Relaxed structures from a DFT study of Se on Si's site at the double Shockley stacking fault (6,2) on (0001) in SiC (P63mc); 4H polytype

They can include metastable forms, forms that only their symmetry keeps from distorting, and reference structures, such as a clean host or a free molecule. Many lattices were held, and may come from another functional. Learned potentials proposed many of the starting structures, and made any amorphous part.

A periodic cell with the fault and a point defect at one site (144 C, 1 Se and 143 Si atoms), relaxed in r2SCAN:
288
Lattice="9.2277 -5.3276 0 0 10.6552 0 -1.538 0.8879 30.1994" pbc="T T T"
Si 7.645 -2.647 0.008
Si 3.115 0.015 0.019
Si 6.155 0 0.005
Si 9.226 -0.002 0.004
Si 1.572 2.689 0.019
Si 4.622 2.668 -0.001
Si 3.078 5.33 0.005
Si 1.53 7.943 0.008
Si 4.612 7.99 0.004
Se 0.444 0.256 0.202
C 7.688 -2.671 1.893
C 3.09 -0.01 1.907
C 6.154 -0.006 1.894
C 1.538 2.679 1.907
C 4.612 2.661 1.893
C 7.682 2.654 1.892
C -0.003 5.326 1.894
C 3.073 5.331 1.894
C 6.14 5.324 1.892
C 1.531 7.992 1.893
C 4.612 7.988 1.894
C -0.026 10.639 2.066
Si 6.146 -1.776 2.529
Si 1.571 0.906 2.546
Si 4.622 0.885 2.533
Si 7.686 0.883 2.524
Si 6.15 3.55 2.526
Si 0 3.555 2.532
Si 3.079 3.559 2.533
Si 1.536 6.209 2.529
Si 4.608 6.214 2.524
Si 3.079 8.876 2.532
Si 7.64 6.221 2.552
Si -0.02 8.832 2.552
C 7.685 -4.436 4.436
C 6.151 -1.776 4.422
C 1.552 0.895 4.439
C 4.618 0.888 4.425
C 7.691 0.886 4.42
C -0.001 3.55 4.425
C 3.08 3.553 4.425
C 6.153 3.552 4.422
C 1.538 6.214 4.422
C 4.614 6.215 4.42
C 0.002 8.873 4.435
C 3.075 8.878 4.425
Si 0.006 0.003 5.049
Si 6.154 0 5.048
Si 4.616 2.664 5.049
Si 0 5.327 5.048
Si 3.078 5.328 5.048
Si 4.614 7.99 5.048
Si 7.689 -2.66 5.054
Si 3.082 0.001 5.054
Si 1.542 2.667 5.054
Si 7.687 2.66 5.052
Si 6.148 5.325 5.052
Si 1.542 7.987 5.054
C 4.615 -2.664 6.934
C 7.69 -2.662 6.937
C 0.001 0 6.935
C 3.079 -0.001 6.938
C 6.153 0 6.934
C 1.539 2.667 6.938
C 4.614 2.664 6.935
C 7.689 2.663 6.936
C 0.001 5.329 6.934
C 3.076 5.329 6.934
C 6.151 5.327 6.936
C 1.539 7.991 6.937
Si 6.152 -3.551 7.567
Si 1.539 -0.888 7.567
Si 4.616 -0.888 7.567
Si 7.691 -0.886 7.567
Si 0.001 1.777 7.567
Si 3.077 1.776 7.567
Si 6.151 1.776 7.567
Si 1.538 4.442 7.567
Si 4.613 4.439 7.567
Si 7.69 4.44 7.566
Si 0 7.104 7.567
Si 3.078 7.103 7.567
C 6.152 -3.551 9.458
C 1.538 -0.887 9.458
C 4.615 -0.888 9.458
C 7.69 -0.887 9.458
C 0 1.777 9.458
C 3.076 1.776 9.458
C 6.152 1.776 9.458
C 1.538 4.441 9.458
C 4.613 4.44 9.458
C 7.69 4.44 9.457
C 0 7.104 9.458
C 3.077 7.104 9.458
Si 4.615 -2.663 10.083
Si 7.69 -2.663 10.082
Si 0 0.001 10.082
Si 3.077 0 10.082
Si 6.152 0 10.083
Si 1.538 2.665 10.082
Si 4.614 2.664 10.082
Si 7.69 2.664 10.082
Si 0 5.329 10.083
Si 3.076 5.328 10.083
Si 6.152 5.328 10.082
Si 1.538 7.992 10.082
C 4.614 -2.663 11.968
C 7.69 -2.663 11.968
C 0 0.001 11.967
C 3.076 0 11.968
C 6.152 0.001 11.968
C 1.538 2.664 11.968
C 4.614 2.664 11.968
C 7.69 2.664 11.968
C 0 5.328 11.968
C 3.076 5.328 11.968
C 6.152 5.328 11.968
C 1.538 7.992 11.968
Si 7.69 -4.439 12.594
Si 3.076 -1.775 12.594
Si 6.152 -1.775 12.595
Si 1.538 0.888 12.594
Si 4.614 0.888 12.594
Si 7.69 0.889 12.595
Si 0 3.552 12.595
Si 3.076 3.552 12.594
Si 6.152 3.552 12.594
Si 1.538 6.216 12.595
Si 4.614 6.216 12.595
Si 0 8.88 12.594
C 7.69 -4.439 14.48
C 3.076 -1.775 14.48
C 6.152 -1.776 14.48
C 1.538 0.888 14.48
C 4.614 0.888 14.48
C 7.69 0.888 14.481
C 0 3.552 14.481
C 3.076 3.552 14.48
C 6.152 3.552 14.48
C 1.538 6.216 14.48
C 4.614 6.216 14.481
C 0 8.88 14.48
Si 6.152 -3.551 15.107
Si 1.538 -0.888 15.106
Si 4.614 -0.888 15.107
Si 7.69 -0.888 15.106
Si 0 1.776 15.107
Si 3.076 1.776 15.106
Si 6.152 1.776 15.107
Si 1.538 4.44 15.107
Si 4.614 4.44 15.107
Si 7.69 4.44 15.106
Si 0 7.104 15.106
Si 3.076 7.104 15.107
C 6.151 -3.551 16.993
C 1.537 -0.888 16.992
C 4.613 -0.888 16.992
C 7.689 -0.888 16.992
C -0.001 1.776 16.993
C 3.075 1.776 16.992
C 6.151 1.776 16.992
C 1.538 4.44 16.992
C 4.613 4.44 16.992
C 7.689 4.44 16.992
C -0.001 7.104 16.992
C 3.075 7.104 16.992
Si 4.613 -2.663 17.618
Si 7.689 -2.664 17.619
Si -0.001 0 17.619
Si 3.075 0 17.618
Si 6.151 0 17.618
Si 1.537 2.664 17.618
Si 4.613 2.664 17.618
Si 7.689 2.664 17.618
Si -0.001 5.328 17.618
Si 3.075 5.328 17.618
Si 6.151 5.328 17.619
Si 1.537 7.992 17.618
C 4.612 -2.663 19.504
C 7.688 -2.663 19.505
C -0.002 0 19.505
C 3.074 0.001 19.504
C 6.15 0 19.504
C 1.537 2.664 19.504
C 4.613 2.665 19.504
C 7.688 2.664 19.504
C -0.001 5.328 19.504
C 3.075 5.328 19.504
C 6.15 5.328 19.504
C 1.536 7.992 19.504
Si 7.688 -4.439 20.13
Si 3.074 -1.775 20.129
Si 6.15 -1.775 20.13
Si 1.536 0.889 20.13
Si 4.612 0.889 20.129
Si 7.688 0.888 20.129
Si -0.002 3.552 20.13
Si 3.075 3.552 20.13
Si 6.15 3.552 20.13
Si 1.536 6.216 20.129
Si 4.612 6.216 20.13
Si -0.002 8.88 20.13
C 7.688 -4.439 22.016
C 3.073 -1.775 22.013
C 6.149 -1.775 22.016
C 1.536 0.889 22.016
C 4.611 0.889 22.014
C 7.687 0.888 22.013
C -0.002 3.552 22.016
C 3.074 3.553 22.015
C 6.15 3.552 22.015
C 1.536 6.216 22.014
C 4.612 6.216 22.015
C -0.003 8.88 22.016
Si 1.536 -0.887 22.645
Si 4.61 -0.886 22.644
Si 7.688 -0.887 22.645
Si -0.003 1.776 22.647
Si 3.075 1.777 22.645
Si 6.15 1.776 22.646
Si 1.537 4.44 22.645
Si 4.612 4.441 22.647
Si 7.687 4.441 22.647
Si -0.002 7.102 22.644
Si 3.073 7.105 22.646
Si 6.15 7.103 22.647
C 6.15 -3.551 24.539
C 1.536 -0.888 24.536
C 4.608 -0.886 24.534
C 7.688 -0.888 24.536
C -0.003 1.776 24.541
C 3.076 1.778 24.537
C 6.15 1.775 24.536
C 1.539 4.44 24.537
C 4.614 4.441 24.537
C 7.688 4.44 24.539
C -0.002 7.099 24.534
C 3.073 7.105 24.536
Si 6.145 -1.772 25.153
Si 1.54 0.889 25.158
Si 4.613 0.889 25.162
Si 7.688 0.887 25.162
Si 6.15 3.55 25.165
Si 0.001 3.555 25.158
Si 3.078 3.554 25.163
Si 1.538 6.215 25.162
Si 4.611 6.216 25.165
Si 7.686 6.214 25.168
Si -0.001 8.873 25.153
Si 3.073 8.879 25.162
C 6.142 -1.771 27.034
C 1.541 0.888 27.045
C 4.613 0.888 27.048
C 6.152 3.547 27.043
C 0.002 3.555 27.045
C 3.079 3.553 27.048
C 1.538 6.215 27.048
C 4.61 6.219 27.043
C 0 8.869 27.035
C 3.074 -1.775 27.05
C 7.689 0.886 27.05
C 7.684 6.213 27.065
Si 7.68 -2.655 27.635
Si 0.003 10.642 27.635
Si 3.08 -0.001 27.685
Si 6.149 0.002 27.678
Si 1.543 2.666 27.677
Si 4.616 2.665 27.687
Si 7.684 2.664 27.679
Si 0.001 5.332 27.685
Si 3.078 5.329 27.687
Si 6.133 5.317 27.714
Si 1.538 7.988 27.678
Si 4.611 7.987 27.679
C 7.673 -2.521 29.517
C 6.061 5.275 29.544
C 0.115 10.568 29.517
C 3.095 -0.005 29.579
C 6.153 0.002 29.576
C 4.61 2.647 29.581
C 1.547 2.668 29.567
C 7.681 2.659 29.576
C 0.006 5.346 29.579
C 3.06 5.332 29.581
C 1.541 7.99 29.576
C 4.606 7.985 29.576
Si 6.143 3.57 30.192
Si 4.626 6.197 30.192

A periodic cell with the fault and a point defect at one site (144 C, 1 Se and 143 Si atoms), relaxed in r2SCAN:
288
Lattice="9.2277 -5.3276 0 0 10.6552 0 -1.538 0.8879 30.1994" pbc="T T T"
Si 4.616 -2.665 0.005
Si 7.666 -2.618 0.008
Si 3.128 -0.001 0.008
Si 6.152 0 0.011
Si 7.663 2.619 0.008
Si 1.563 2.71 0.008
Si 4.613 2.663 0.005
Si 0 5.329 0.005
Si 3.077 5.328 0.011
Si 6.101 5.326 0.008
Si 1.565 7.947 0.008
C 4.615 -2.664 1.897
C 7.688 -2.66 1.897
C 3.082 0 1.898
C 6.153 -0.001 1.901
C 1.543 2.667 1.897
C 4.616 2.664 1.897
C 7.689 2.658 1.897
C 0.001 5.327 1.897
C 3.077 5.327 1.901
C 6.148 5.328 1.897
C 1.541 7.986 1.898
C 0.002 -0.001 2.036
Si 3.079 -1.777 2.53
Si 6.149 -1.773 2.533
Si 4.62 0.889 2.533
Si 7.69 0.882 2.533
Si 0.001 3.553 2.53
Si 3.081 3.555 2.533
Si 6.151 3.55 2.53
Si 1.54 6.209 2.533
Si 4.61 6.217 2.533
Si 7.664 -4.425 2.55
Si 1.567 0.903 2.551
Si 0.001 8.847 2.551
C 7.682 -4.435 4.435
C 3.076 -1.776 4.424
C 6.151 -1.775 4.425
C 1.548 0.892 4.435
C 4.617 0.889 4.426
C 7.691 0.885 4.425
C 0.001 3.55 4.424
C 3.079 3.552 4.425
C 6.154 3.552 4.425
C 1.539 6.213 4.425
C 4.613 6.216 4.425
C 0.001 8.869 4.435
Si 0.001 0 5.045
Si 4.614 -2.664 5.051
Si 7.688 -2.66 5.055
Si 3.082 0 5.055
Si 6.153 0 5.051
Si 1.542 2.668 5.055
Si 4.616 2.664 5.051
Si 7.689 2.659 5.055
Si 0.001 5.326 5.051
Si 3.077 5.327 5.051
Si 6.148 5.327 5.055
Si 1.541 7.987 5.055
C 4.615 -2.664 6.936
C 7.69 -2.662 6.938
C 0.001 0 6.933
C 3.078 -0.001 6.938
C 6.152 0 6.937
C 1.539 2.666 6.938
C 4.614 2.664 6.936
C 7.689 2.663 6.938
C 0.001 5.328 6.936
C 3.077 5.328 6.937
C 6.151 5.327 6.938
C 1.54 7.991 6.938
Si 6.152 -3.551 7.568
Si 1.539 -0.888 7.568
Si 4.615 -0.888 7.569
Si 7.69 -0.887 7.569
Si 0.001 1.776 7.567
Si 3.077 1.776 7.568
Si 6.151 1.776 7.569
Si 1.538 4.441 7.569
Si 4.614 4.439 7.569
Si 7.69 4.44 7.567
Si 0.001 7.104 7.568
Si 3.077 7.103 7.569
C 6.152 -3.551 9.459
C 1.538 -0.887 9.459
C 4.614 -0.888 9.46
C 7.69 -0.887 9.46
C 0 1.776 9.459
C 3.076 1.776 9.459
C 6.152 1.776 9.46
C 1.538 4.441 9.46
C 4.614 4.44 9.46
C 7.69 4.44 9.459
C 0 7.104 9.459
C 3.077 7.104 9.46
Si 4.615 -2.664 10.085
Si 7.69 -2.663 10.084
Si 0 0.001 10.084
Si 3.076 0 10.084
Si 6.152 0.001 10.085
Si 1.538 2.664 10.084
Si 4.614 2.664 10.085
Si 7.69 2.664 10.084
Si 0 5.328 10.085
Si 3.076 5.328 10.085
Si 6.152 5.328 10.084
Si 1.538 7.992 10.084
C 4.615 -2.663 11.97
C 7.69 -2.663 11.97
C 0.001 0 11.97
C 3.076 0 11.97
C 6.152 0 11.97
C 1.539 2.664 11.97
C 4.614 2.664 11.97
C 7.69 2.664 11.97
C 0.001 5.328 11.97
C 3.077 5.328 11.97
C 6.152 5.328 11.97
C 1.539 7.992 11.97
Si 7.69 -4.439 12.597
Si 3.077 -1.775 12.597
Si 6.153 -1.776 12.597
Si 1.538 0.888 12.597
Si 4.614 0.888 12.597
Si 7.69 0.888 12.597
Si 0.001 3.552 12.597
Si 3.076 3.552 12.597
Si 6.152 3.552 12.597
Si 1.539 6.216 12.597
Si 4.615 6.216 12.597
Si 0.001 8.88 12.597
C 7.691 -4.439 14.483
C 3.076 -1.775 14.483
C 6.153 -1.776 14.483
C 1.539 0.888 14.483
C 4.614 0.888 14.483
C 7.69 0.888 14.483
C 0.001 3.552 14.483
C 3.077 3.552 14.483
C 6.153 3.552 14.483
C 1.539 6.216 14.483
C 4.615 6.216 14.483
C 0.001 8.88 14.483
Si 6.153 -3.551 15.11
Si 1.538 -0.887 15.109
Si 4.614 -0.888 15.11
Si 7.69 -0.888 15.109
Si 0.001 1.776 15.11
Si 3.076 1.776 15.11
Si 6.152 1.776 15.109
Si 1.539 4.44 15.11
Si 4.615 4.44 15.109
Si 7.69 4.44 15.11
Si 0.001 7.104 15.11
Si 3.077 7.104 15.11
C 6.153 -3.551 16.996
C 1.538 -0.887 16.995
C 4.614 -0.887 16.995
C 7.69 -0.888 16.995
C 0.001 1.776 16.996
C 3.076 1.777 16.995
C 6.152 1.776 16.995
C 1.539 4.44 16.995
C 4.615 4.44 16.995
C 7.69 4.44 16.996
C 0 7.104 16.996
C 3.076 7.104 16.996
Si 4.615 -2.663 17.622
Si 7.69 -2.663 17.622
Si 0 0.001 17.623
Si 3.076 0.001 17.622
Si 6.152 0 17.622
Si 1.538 2.665 17.622
Si 4.615 2.665 17.622
Si 7.69 2.664 17.622
Si 0.001 5.328 17.622
Si 3.077 5.329 17.622
Si 6.152 5.328 17.622
Si 1.538 7.992 17.622
C 4.613 -2.663 19.508
C 7.69 -2.663 19.508
C 0 0.001 19.509
C 3.075 0.001 19.507
C 6.151 0 19.507
C 1.538 2.665 19.508
C 4.614 2.665 19.507
C 7.69 2.665 19.508
C 0 5.328 19.507
C 3.076 5.329 19.507
C 6.152 5.329 19.508
C 1.537 7.993 19.507
Si 7.689 -4.438 20.135
Si 3.075 -1.774 20.133
Si 6.151 -1.775 20.134
Si 1.537 0.89 20.135
Si 4.613 0.889 20.132
Si 7.689 0.888 20.133
Si 0 3.552 20.135
Si 3.076 3.553 20.133
Si 6.152 3.553 20.135
Si 1.538 6.217 20.132
Si 4.614 6.217 20.135
Si -0.001 8.881 20.135
C 7.689 -4.438 22.02
C 3.074 -1.774 22.017
C 6.151 -1.775 22.02
C 1.537 0.89 22.021
C 4.613 0.889 22.016
C 7.689 0.888 22.017
C -0.001 3.552 22.021
C 3.076 3.554 22.017
C 6.152 3.553 22.021
C 1.537 6.217 22.016
C 4.614 6.218 22.02
C -0.002 8.881 22.021
Si 4.611 -0.886 22.648
Si 3.076 1.779 22.648
Si 6.151 1.775 22.648
Si 1.539 4.442 22.648
Si -0.001 7.103 22.648
Si 3.074 7.106 22.648
Si 6.153 -3.551 22.654
Si 1.537 -0.887 22.651
Si 7.689 -0.887 22.65
Si -0.002 1.776 22.654
Si 4.613 4.441 22.65
Si 7.689 4.443 22.654
C 6.153 -3.552 24.548
C 1.536 -0.886 24.542
C 4.61 -0.885 24.538
C 7.689 -0.888 24.541
C -0.002 1.776 24.548
C 3.078 1.779 24.538
C 6.152 1.773 24.538
C 1.541 4.442 24.538
C 4.614 4.441 24.542
C 7.689 4.443 24.548
C -0.001 7.101 24.538
C 3.072 7.107 24.538
Si 7.689 -4.439 25.184
Si 3.074 -1.774 25.167
Si 6.145 -1.772 25.162
Si 1.543 0.892 25.162
Si 4.613 0.889 25.165
Si 7.689 0.887 25.167
Si 6.152 3.546 25.162
Si 0.005 3.556 25.162
Si 3.077 3.554 25.167
Si 1.537 6.217 25.165
Si 4.608 6.22 25.162
Si -0.001 8.874 25.162
C 6.14 -1.768 27.042
C 1.55 0.894 27.043
C 6.151 3.539 27.042
C 0.011 3.56 27.042
C 4.602 6.222 27.042
C 0.001 8.867 27.043
C 7.69 -4.439 27.101
C 3.074 -1.774 27.055
C 4.614 0.888 27.051
C 7.69 0.886 27.056
C 3.078 3.554 27.055
C 1.538 6.216 27.051
Si 4.613 -2.663 27.68
Si 7.69 -2.621 27.665
Si 0.035 -0.02 27.665
Si 3.08 0 27.686
Si 6.15 0.004 27.687
Si 1.539 2.665 27.68
Si 4.612 2.66 27.687
Si 7.69 2.663 27.68
Si 0.002 5.332 27.687
Si 3.072 5.328 27.687
Si 6.116 5.307 27.665
Si 1.54 7.988 27.686
C 7.69 -2.427 29.517
C 0.199 -0.116 29.521
C 5.95 5.21 29.519
C 4.617 -2.665 29.579
C 3.106 -0.006 29.582
C 6.141 0.03 29.582
C 4.594 2.64 29.582
C 1.536 2.663 29.579
C 7.69 2.666 29.579
C 3.046 5.323 29.582
C 0.012 5.358 29.582
C 1.558 7.968 29.582
Se -1.536 0.888 30.192

A periodic cell with the fault and a point defect at one site (144 C, 1 Se and 143 Si atoms), relaxed in r2SCAN:
288
Lattice="9.2277 -5.3276 0 0 10.6552 0 -1.538 0.8879 30.1994" pbc="T T T"
Si 7.663 -2.655 0.01
Se 0.04 0.024 0.037
Si 3.133 0.014 0.02
Si 6.141 -0.036 0.009
Si 9.214 0.002 0.003
Si 1.579 2.706 0.02
Si 3.04 5.335 0.009
Si 1.533 7.963 0.01
Si 4.609 7.978 0.003
C 4.62 -2.664 1.894
C 7.697 -2.664 1.895
C 3.099 0.006 1.905
C 6.162 -0.005 1.899
C 1.556 2.678 1.904
C 4.623 2.668 1.893
C 7.696 2.67 1.88
C 0.004 5.331 1.894
C 3.078 5.337 1.899
C 6.162 5.327 1.88
C 1.543 7.996 1.895
C 0.06 0.033 2.028
Si 7.676 -4.425 2.541
Si 3.088 -1.773 2.53
Si 6.156 -1.774 2.532
Si 4.636 0.894 2.533
Si 7.696 0.892 2.523
Si 0.01 3.558 2.53
Si 3.093 3.566 2.533
Si 6.161 3.556 2.521
Si 1.543 6.216 2.532
Si 4.622 6.217 2.524
Si 0.007 8.858 2.541
Si 1.598 0.921 2.57
C 7.697 -4.436 4.426
C 3.084 -1.771 4.423
C 6.16 -1.774 4.423
C 1.566 0.903 4.448
C 4.628 0.893 4.425
C 7.699 0.892 4.419
C 0.009 3.554 4.423
C 3.088 3.56 4.425
C 6.161 3.556 4.419
C 1.545 6.22 4.423
C 4.623 6.219 4.419
C 0.008 8.882 4.426
Si 4.622 -2.662 5.047
Si 7.698 -2.658 5.05
Si 0.015 0.007 5.046
Si 6.163 0.004 5.047
Si 4.625 2.669 5.048
Si 7.695 2.666 5.048
Si 0.007 5.332 5.047
Si 3.085 5.334 5.047
Si 6.157 5.329 5.048
Si 1.548 7.994 5.05
Si 3.095 0.005 5.059
Si 1.552 2.676 5.059
C 4.621 -2.661 6.933
C 7.697 -2.66 6.934
C 0.008 0.004 6.932
C 3.086 0.002 6.94
C 6.16 0.003 6.933
C 1.545 2.672 6.94
C 4.621 2.668 6.933
C 7.696 2.667 6.932
C 0.006 5.332 6.933
C 3.083 5.333 6.933
C 6.158 5.331 6.933
C 1.544 7.996 6.933
Si 6.158 -3.549 7.565
Si 1.545 -0.884 7.566
Si 4.623 -0.886 7.568
Si 7.697 -0.884 7.566
Si 0.007 1.78 7.566
Si 3.084 1.78 7.567
Si 6.158 1.779 7.565
Si 1.544 4.446 7.568
Si 4.62 4.443 7.565
Si 7.696 4.443 7.564
Si 0.006 7.107 7.565
Si 3.083 7.108 7.566
C 6.156 -3.55 9.456
C 1.542 -0.885 9.457
C 4.619 -0.886 9.458
C 7.694 -0.886 9.457
C 0.004 1.778 9.457
C 3.08 1.779 9.457
C 6.156 1.778 9.456
C 1.542 4.444 9.458
C 4.618 4.442 9.456
C 7.694 4.442 9.455
C 0.004 7.106 9.456
C 3.08 7.106 9.456
Si 4.618 -2.662 10.082
Si 7.694 -2.662 10.082
Si 0.004 0.002 10.082
Si 3.08 0.002 10.082
Si 6.156 0.002 10.082
Si 1.542 2.667 10.082
Si 4.618 2.666 10.082
Si 7.694 2.666 10.081
Si 0.004 5.33 10.082
Si 3.08 5.33 10.082
Si 6.156 5.33 10.081
Si 1.542 7.994 10.082
C 4.616 -2.663 11.967
C 7.692 -2.662 11.967
C 0.002 0.001 11.967
C 3.078 0.001 11.967
C 6.154 0.002 11.967
C 1.54 2.665 11.967
C 4.616 2.665 11.967
C 7.692 2.665 11.967
C 0.002 5.329 11.967
C 3.078 5.329 11.967
C 6.154 5.329 11.967
C 1.54 7.993 11.967
Si 7.692 -4.438 12.594
Si 3.078 -1.775 12.594
Si 6.154 -1.775 12.594
Si 1.54 0.889 12.594
Si 4.616 0.889 12.594
Si 7.692 0.889 12.594
Si 0.002 3.553 12.594
Si 3.078 3.553 12.594
Si 6.154 3.553 12.594
Si 1.54 6.217 12.594
Si 4.616 6.217 12.595
Si 0.002 8.881 12.594
C 7.69 -4.439 14.48
C 3.076 -1.775 14.48
C 6.152 -1.775 14.48
C 1.538 0.888 14.48
C 4.614 0.889 14.48
C 7.69 0.889 14.48
C 0 3.552 14.48
C 3.076 3.552 14.48
C 6.152 3.552 14.48
C 1.538 6.216 14.48
C 4.614 6.216 14.48
C 0 8.88 14.48
Si 6.152 -3.551 15.107
Si 1.538 -0.888 15.106
Si 4.614 -0.888 15.107
Si 7.69 -0.888 15.106
Si 0 1.776 15.107
Si 3.076 1.776 15.107
Si 6.152 1.776 15.107
Si 1.538 4.44 15.107
Si 4.614 4.44 15.107
Si 7.69 4.44 15.107
Si 0 7.104 15.107
Si 3.076 7.104 15.107
C 4.612 -0.888 16.992
C 7.688 -0.889 16.992
C -0.002 1.775 16.992
C 3.074 1.776 16.992
C 6.15 1.775 16.992
C 1.537 4.439 16.992
C 4.613 4.439 16.992
C 7.688 4.439 16.992
C -0.001 7.103 16.992
C 3.075 7.103 16.992
C 6.15 7.103 16.992
C 1.536 9.767 16.992
Si 7.688 -2.664 17.619
Si 3.074 0 17.618
Si 6.15 -0.001 17.619
Si 1.536 2.663 17.619
Si 4.612 2.663 17.619
Si 7.688 2.663 17.619
Si -0.002 5.326 17.618
Si 3.074 5.327 17.619
Si 6.15 5.327 17.619
Si 1.536 7.991 17.619
Si 4.612 7.991 17.619
Si -0.002 10.655 17.619
C 7.686 -2.665 19.505
C 3.071 0 19.503
C 6.148 -0.001 19.504
C 1.534 2.663 19.505
C 4.61 2.663 19.504
C 7.686 2.663 19.504
C -0.004 5.325 19.503
C 3.072 5.327 19.504
C 6.148 5.327 19.505
C 1.534 7.991 19.504
C 4.61 7.991 19.504
C -0.004 10.654 19.505
Si 6.147 -1.777 20.131
Si 1.533 0.887 20.132
Si 4.608 0.886 20.129
Si 7.686 0.886 20.13
Si -0.004 3.55 20.132
Si 3.071 3.551 20.13
Si 6.148 3.551 20.131
Si 1.533 6.214 20.129
Si 4.61 6.215 20.131
Si 7.686 6.215 20.131
Si -0.005 8.878 20.131
Si 3.071 8.879 20.13
C 6.146 -1.778 22.017
C 1.531 0.887 22.018
C 4.605 0.885 22.013
C 7.684 0.885 22.013
C -0.006 3.549 22.018
C 3.069 3.55 22.014
C 6.146 3.549 22.015
C 1.529 6.213 22.013
C 4.607 6.215 22.015
C 7.683 6.214 22.016
C -0.007 8.878 22.017
C 3.068 8.879 22.013
Si 4.606 -0.891 22.647
Si 7.684 -0.89 22.648
Si 3.07 1.775 22.648
Si 6.144 1.769 22.642
Si 1.532 4.438 22.647
Si 4.606 4.437 22.645
Si 7.683 4.439 22.648
Si -0.008 7.102 22.647
Si 3.065 7.103 22.642
Si 6.146 7.101 22.648
Si 1.531 9.766 22.648
Si -0.008 1.773 22.652
C 4.605 -0.894 24.539
C 7.684 -0.893 24.541
C -0.011 1.771 24.547
C 3.07 1.774 24.54
C 6.143 1.762 24.526
C 1.532 4.437 24.539
C 4.607 4.437 24.533
C 7.682 4.438 24.54
C -0.011 7.101 24.539
C 3.059 7.105 24.526
C 6.145 7.1 24.54
C 1.53 9.767 24.541
Si 6.144 3.534 25.148
Si 4.594 6.219 25.148
Si 6.144 -1.78 25.163
Si 1.533 0.888 25.164
Si 4.606 0.882 25.164
Si 7.68 0.883 25.163
Si -0.004 3.55 25.164
Si 3.072 3.551 25.166
Si 1.528 6.214 25.164
Si 7.677 6.209 25.178
Si -0.009 8.877 25.163
Si 3.066 8.875 25.163
C 4.604 0.878 27.049
C 6.145 3.516 27.012
C 1.524 6.213 27.049
C 4.579 6.228 27.012
C 6.145 -1.779 27.053
C 1.535 0.888 27.052
C 7.68 0.882 27.052
C -0.002 3.55 27.052
C 3.072 3.55 27.055
C 7.663 6.201 27.089
C -0.007 8.876 27.053
C 3.065 8.875 27.052
Si 7.685 -2.661 27.661
Si 3.071 -0.009 27.684
Si 6.142 -0.003 27.681
Si 1.536 2.663 27.682
Si 4.608 2.657 27.688
Si 7.676 2.662 27.673
Si -0.01 5.329 27.684
Si 3.067 5.327 27.688
Si 6.062 5.276 27.658
Si 1.53 7.985 27.681
Si 4.605 7.981 27.673
Si -0.001 10.651 27.661
C 5.767 5.105 29.408
C 0.121 -0.026 29.568
C 3.084 -0.027 29.58
C 6.146 -0.007 29.578
C 4.573 2.587 29.583
C 1.537 2.663 29.581
C 7.674 2.668 29.572
C -1.498 2.783 29.568
C -0.018 5.347 29.581
C 2.99 5.33 29.583
C 1.529 7.99 29.578
C 4.61 7.975 29.572
Si 6.087 3.51 30.172
Si 3.076 3.551 30.196
Si 4.546 6.179 30.172
